Relaxed structures from a DFT study of the reaction Ge2H6(g) → GeH3* + GeH3* (dissociative adsorption; GeH3 goes to the Si atom and GeH3 to the Sb atom) at the two atoms of one dimer (bare Si and bare Sb) on otherwise H-covered Si(001)-2×1

They can include metastable forms and reference structures, such as a clean host or a free molecule. Learned potentials proposed many of the starting structures, and made any amorphous part.

A slab (Ge2H52SbSi111, net moment 1 μB), relaxed in r2SCAN+rVV10 with the first 64 atoms held:
166
Lattice="15.3748 0 0 0 15.3748 0 0 0 27.5" pbc="T T F"
H 1.922 0.789 6
H 5.766 0.789 6
H 9.609 0.789 6
H 13.453 0.789 6
H 1.922 3.055 6
H 5.766 3.055 6
H 9.609 3.055 6
H 13.453 3.055 6
H 1.922 4.633 6
H 5.766 4.633 6
H 9.609 4.633 6
H 13.453 4.633 6
H 1.922 6.899 6
H 5.766 6.899 6
H 9.609 6.899 6
H 13.453 6.899 6
H 1.922 8.476 6
H 5.766 8.476 6
H 9.609 8.476 6
H 13.453 8.476 6
H 1.922 10.742 6
H 5.766 10.742 6
H 9.609 10.742 6
H 13.453 10.742 6
H 1.922 12.32 6
H 5.766 12.32 6
H 9.609 12.32 6
H 13.453 12.32 6
H 1.922 14.586 6
H 5.766 14.586 6
H 9.609 14.586 6
H 13.453 14.586 6
Si 1.922 1.922 6.968
Si 5.766 1.922 6.968
Si 9.609 1.922 6.968
Si 13.453 1.922 6.968
Si 1.922 5.766 6.968
Si 5.766 5.766 6.968
Si 9.609 5.766 6.968
Si 13.453 5.766 6.968
Si 1.922 9.609 6.968
Si 5.766 9.609 6.968
Si 9.609 9.609 6.968
Si 13.453 9.609 6.968
Si 1.922 13.453 6.968
Si 5.766 13.453 6.968
Si 9.609 13.453 6.968
Si 13.453 13.453 6.968
Si 0 1.922 8.327
Si 3.844 1.922 8.327
Si 7.687 1.922 8.327
Si 11.531 1.922 8.327
Si 0 5.766 8.327
Si 3.844 5.766 8.327
Si 7.687 5.766 8.327
Si 11.531 5.766 8.327
Si 0 9.609 8.327
Si 3.844 9.609 8.327
Si 7.687 9.609 8.327
Si 11.531 9.609 8.327
Si 0 13.453 8.327
Si 3.844 13.453 8.327
Si 7.687 13.453 8.327
Si 11.531 13.453 8.327
Si 3.875 0 9.682
Si 7.653 0 9.682
Si 11.563 0 9.686
Si 15.343 0 9.683
Si 3.873 3.843 9.681
Si 7.648 3.842 9.679
Si 11.56 3.844 9.683
Si 15.346 3.842 9.679
Si 3.878 7.687 9.683
Si 7.657 7.688 9.685
Si 11.565 7.687 9.684
Si 15.346 7.688 9.684
Si 3.876 11.532 9.681
Si 7.652 11.532 9.681
Si 11.564 11.53 9.682
Si 15.35 11.533 9.678
Si 1.922 0 10.956
Si 9.604 0 10.955
Si 1.921 3.84 10.956
Si 9.602 3.833 10.952
Si 1.925 7.687 10.959
Si 9.611 7.688 10.959
Si 1.925 11.533 10.956
Si 9.61 11.538 10.953
Si 5.765 -0.001 11.12
Si 13.456 0.001 11.122
Si 5.76 3.835 11.116
Si 13.453 3.83 11.111
Si 5.768 7.688 11.125
Si 13.456 7.69 11.122
Si 5.763 11.539 11.118
Si 13.456 11.544 11.11
Si 1.921 1.92 12.27
Si 9.604 1.918 12.267
Si 1.923 5.763 12.268
Si 9.587 5.757 12.25
Si 1.93 9.611 12.269
Si 9.605 9.617 12.256
Si 1.923 13.453 12.27
Si 9.605 13.455 12.264
Si 5.762 1.917 12.521
Si 13.455 1.919 12.524
Si 5.753 5.757 12.512
Si 13.485 5.752 12.498
Si 5.759 9.616 12.515
Si 13.492 9.627 12.498
Si 5.763 13.456 12.52
Si 13.457 13.456 12.522
Si 11.435 5.593 13.672
Si 7.794 9.639 13.745
Si 11.454 9.794 13.685
Si 11.418 13.482 13.748
Si 0.11 1.918 13.765
Si 3.733 1.919 13.763
Si 7.791 1.91 13.757
Si 11.42 1.897 13.753
Si 7.783 5.733 13.752
Si 0.117 5.76 13.769
Si 3.731 5.76 13.765
Si 0.123 9.616 13.769
Si 3.737 9.612 13.77
Si 0.111 13.455 13.763
Si 3.735 13.455 13.763
Si 7.795 13.463 13.755
Si 0.718 0 14.984
Si 3.126 -0.001 14.982
Si 10.804 0 14.976
Si 0.72 3.836 14.985
Si 3.127 3.838 14.983
Si 8.4 3.825 14.979
Si 10.801 3.783 14.987
Si 0.718 7.688 14.977
Si 3.125 7.685 14.977
Si 8.195 7.685 14.978
Si 0.722 11.538 14.985
Si 3.13 11.536 14.984
Si 8.403 11.55 14.975
Si 10.804 11.605 14.992
Si 8.403 15.373 14.977
Sb 10.833 7.677 15.068
H 3.66 0.001 16.377
H 0.183 3.843 16.379
H 3.663 3.843 16.377
H 7.867 3.835 16.374
H 11.376 3.842 16.366
H 0.19 7.689 16.375
H 3.64 7.679 16.379
H 0.184 11.531 16.379
H 3.664 11.535 16.379
H 7.867 11.531 16.37
H 11.374 11.555 16.373
H 0.183 15.372 16.378
H 7.86 15.372 16.369
H 11.35 15.372 16.366
Ge 7.396 7.8 17.213
H 6.012 8.443 17.233
H 13.144 6.861 17.394
Ge 11.769 7.502 17.502
H 7.317 6.418 17.852
H 8.339 8.666 18.047
H 11.861 8.902 18.088
H 10.827 6.631 18.321

A slab (Ge2H52SbSi111, net moment 1 μB), relaxed in r2SCAN+rVV10 with the first 64 atoms held:
166
Lattice="15.3748 0 0 0 15.3748 0 0 0 27.5" pbc="T T F"
H 1.922 0.789 6
H 5.766 0.789 6
H 9.609 0.789 6
H 13.453 0.789 6
H 1.922 3.055 6
H 5.766 3.055 6
H 9.609 3.055 6
H 13.453 3.055 6
H 1.922 4.633 6
H 5.766 4.633 6
H 9.609 4.633 6
H 13.453 4.633 6
H 1.922 6.899 6
H 5.766 6.899 6
H 9.609 6.899 6
H 13.453 6.899 6
H 1.922 8.476 6
H 5.766 8.476 6
H 9.609 8.476 6
H 13.453 8.476 6
H 1.922 10.742 6
H 5.766 10.742 6
H 9.609 10.742 6
H 13.453 10.742 6
H 1.922 12.32 6
H 5.766 12.32 6
H 9.609 12.32 6
H 13.453 12.32 6
H 1.922 14.586 6
H 5.766 14.586 6
H 9.609 14.586 6
H 13.453 14.586 6
Si 1.922 1.922 6.968
Si 5.766 1.922 6.968
Si 9.609 1.922 6.968
Si 13.453 1.922 6.968
Si 1.922 5.766 6.968
Si 5.766 5.766 6.968
Si 9.609 5.766 6.968
Si 13.453 5.766 6.968
Si 1.922 9.609 6.968
Si 5.766 9.609 6.968
Si 9.609 9.609 6.968
Si 13.453 9.609 6.968
Si 1.922 13.453 6.968
Si 5.766 13.453 6.968
Si 9.609 13.453 6.968
Si 13.453 13.453 6.968
Si 0 1.922 8.327
Si 3.844 1.922 8.327
Si 7.687 1.922 8.327
Si 11.531 1.922 8.327
Si 0 5.766 8.327
Si 3.844 5.766 8.327
Si 7.687 5.766 8.327
Si 11.531 5.766 8.327
Si 0 9.609 8.327
Si 3.844 9.609 8.327
Si 7.687 9.609 8.327
Si 11.531 9.609 8.327
Si 0 13.453 8.327
Si 3.844 13.453 8.327
Si 7.687 13.453 8.327
Si 11.531 13.453 8.327
Si 3.875 0 9.682
Si 7.653 0 9.682
Si 11.562 0 9.686
Si 15.343 0 9.683
Si 3.874 3.842 9.68
Si 7.651 3.842 9.68
Si 11.563 3.844 9.683
Si 15.347 3.842 9.68
Si 3.878 7.687 9.683
Si 7.657 7.687 9.685
Si 11.566 7.688 9.684
Si 15.346 7.688 9.685
Si 3.874 11.532 9.68
Si 7.65 11.533 9.68
Si 11.562 11.53 9.683
Si 15.348 11.533 9.678
Si 1.921 0 10.956
Si 9.604 0 10.955
Si 1.923 3.841 10.956
Si 9.608 3.835 10.953
Si 1.925 7.687 10.959
Si 9.612 7.688 10.959
Si 1.923 11.533 10.956
Si 9.607 11.539 10.953
Si 5.765 0 11.12
Si 13.456 0.001 11.122
Si 5.761 3.834 11.115
Si 13.453 3.832 11.115
Si 5.768 7.687 11.125
Si 13.456 7.689 11.124
Si 5.761 11.542 11.115
Si 13.455 11.542 11.112
Si 1.921 1.92 12.27
Si 9.604 1.919 12.267
Si 1.927 5.763 12.269
Si 9.6 5.758 12.253
Si 1.925 9.611 12.268
Si 9.597 9.617 12.255
Si 1.922 13.453 12.271
Si 9.604 13.456 12.265
Si 5.762 1.918 12.521
Si 13.455 1.919 12.524
Si 5.755 5.755 12.509
Si 13.487 5.753 12.504
Si 5.755 9.619 12.51
Si 13.487 9.625 12.503
Si 5.763 13.457 12.52
Si 13.456 13.456 12.523
Si 11.441 5.591 13.688
Si 7.789 5.732 13.739
Si 7.785 9.639 13.745
Si 11.444 9.786 13.684
Si 11.418 13.48 13.749
Si 0.111 1.919 13.765
Si 3.734 1.919 13.762
Si 7.791 1.911 13.758
Si 11.419 1.896 13.751
Si 0.122 5.76 13.77
Si 3.736 5.761 13.767
Si 0.121 9.615 13.772
Si 3.735 9.614 13.764
Si 0.111 13.455 13.763
Si 3.735 13.455 13.763
Si 7.794 13.463 13.756
Si 0.719 0 14.984
Si 3.126 0 14.982
Si 10.803 -0.001 14.976
Si 0.722 3.836 14.986
Si 3.13 3.838 14.984
Si 8.4 3.828 14.976
Si 10.801 3.776 14.992
Si 0.724 7.687 14.979
Si 3.132 7.688 14.976
Si 8.167 7.683 14.973
Si 0.723 11.538 14.986
Si 3.131 11.534 14.983
Si 8.4 11.549 14.976
Si 10.802 11.601 14.989
Si 8.402 15.373 14.978
Sb 10.809 7.689 15.084
H 3.661 0.001 16.376
H 0.185 3.844 16.38
H 3.665 3.841 16.378
H 7.864 3.848 16.37
H 11.371 3.822 16.373
H 0.198 7.684 16.378
H 3.654 7.692 16.376
H 0.186 11.534 16.38
H 3.67 11.527 16.377
H 7.867 11.533 16.371
H 11.372 11.547 16.37
H 0.183 15.373 16.378
H 7.859 15.373 16.369
H 11.35 15.373 16.367
Ge 7.185 7.652 17.141
H 6.18 6.507 17.224
H 6.464 8.969 17.414
H 13.17 7.996 17.505
Ge 11.67 7.748 17.55
H 11.354 6.412 18.203
H 8.235 7.444 18.232
H 10.951 8.882 18.264
